Relaxed crystal structures

InGa7O12 (P-1), relaxed in r2SCANh:
{"group": "P-1", "cell": {"a": 7.625, "b": 7.724, "c": 8.484, "alpha": 72.25, "beta": 75.52, "gamma": 67.09}, "sites": [["In", "2i", 0.0228, 0.2894, 0.2883], ["Ga", "2i", 0.0922, 0.096, 0.7071], ["Ga", "2i", 0.1646, 0.6661, 0.0469], ["Ga", "2i", 0.2273, 0.4595, 0.4587], ["Ga", "2i", 0.2801, 0.04, 0.0356], ["Ga", "2i", 0.3497, 0.8415, 0.4509], ["Ga", "2i", 0.4175, 0.407, 0.7949], ["Ga", "2i", 0.4772, 0.2108, 0.2098], ["O", "2i", 0.0353, 0.3172, 0.536], ["O", "2i", 0.0558, 0.2719, 0.0389], ["O", "2i", 0.1259, 0.871, 0.1335], ["O", "2i", 0.1369, 0.8988, 0.6093], ["O", "2i", 0.2164, 0.4612, 0.6874], ["O", "2i", 0.2257, 0.4456, 0.22], ["O", "2i", 0.3021, 0.0193, 0.8107], ["O", "2i", 0.3022, 0.0537, 0.2688], ["O", "2i", 0.3709, 0.618, 0.8787], ["O", "2i", 0.3724, 0.6362, 0.3701], ["O", "2i", 0.4455, 0.2253, 0.4409], ["O", "2i", 0.4648, 0.1912, 0.973]]}

Ba2InSbO6 (Fm-3m), relaxed in r2SCANh:
{"group": "Fm-3m", "cell": {"a": 8.265}, "sites": [["Ba", "8c", 0.25, 0.25, 0.25], ["In", "4a", 0, 0, 0], ["Sb", "4b", 0.5, 0.5, 0.5], ["O", "24e", 0.2602, 0, 0]]}

ZnIn2SnO6 (R3), relaxed in r2SCANh:
{"group": "R3", "cell": {"a": 5.379, "c": 14.29}, "sites": [["Zn", "3a", 0, 0, 0], ["In", "3a", 0, 0, 0.2196], ["In", "3a", 0, 0, 0.7232], ["Sn", "3a", 0, 0, 0.512], ["O", "9b", 0.0115, 0.7118, 0.6109], ["O", "9b", 0.0197, 0.3142, 0.1135]]}

ZnIn2SnO6 (Ibca), relaxed in r2SCANh:
{"group": "Ibca", "cell": {"a": 9.952, "b": 9.923, "c": 9.93}, "sites": [["Sn", "8b", 0.25, 0.25, 0.25], ["Zn", "8c", 0.4673, 0, 0.25], ["In", "8d", 0.25, 0.4659, 0], ["In", "8e", 0, 0.25, 0.4626], ["O", "16f", 0.3847, 0.161, 0.3819], ["O", "16f", 0.3827, 0.3874, 0.1628], ["O", "16f", 0.159, 0.3817, 0.3838]]}

LaInO3 (Pnma), relaxed in r2SCANh:
{"group": "Pnma", "cell": {"a": 5.934, "b": 8.229, "c": 5.721}, "sites": [["La", "4c", 0.0532, 0.25, 0.9846], ["In", "4b", 0, 0, 0.5], ["O", "4c", 0.4558, 0.25, 0.1122], ["O", "8d", 0.3014, 0.0593, 0.6965]]}

La3In5O12 (Pm), relaxed in r2SCANh:
{"group": "Pm", "cell": {"a": 5.832, "b": 8.208, "c": 5.698, "beta": 91.67}, "sites": [["In", "1a", 0.055, 0, 0.984], ["La", "1a", 0.5739, 0, 0.478], ["La", "1b", 0.4722, 0.5, 0.4548], ["La", "1b", 0.9739, 0.5, -0.0093], ["In", "2c", 0.0297, 0.2466, 0.4774], ["In", "2c", 0.5183, 0.2474, -0.0285], ["O", "1a", 0.4178, 0, 0.0625], ["O", "1a", 0.9787, 0, 0.3418], ["O", "1b", 0.0553, 0.5, 0.5855], ["O", "1b", 0.5705, 0.5, 0.8677], ["O", "2c", 0.355, 0.2061, 0.6427], ["O", "2c", 0.2266, 0.3148, 0.1742], ["O", "2c", 0.7208, 0.2983, 0.2808], ["O", "2c", 0.852, 0.1763, 0.7981]]}

YIn(BO3)2 (R-3), relaxed in r2SCANh:
{"group": "R-3", "cell": {"a": 4.891, "c": 16.076}, "sites": [["Y", "3a", 0, 0, 0], ["In", "3b", 0, 0, 0.5], ["B", "6c", 0, 0, 0.245], ["O", "18f", 0.0103, 0.2859, 0.2469]]}
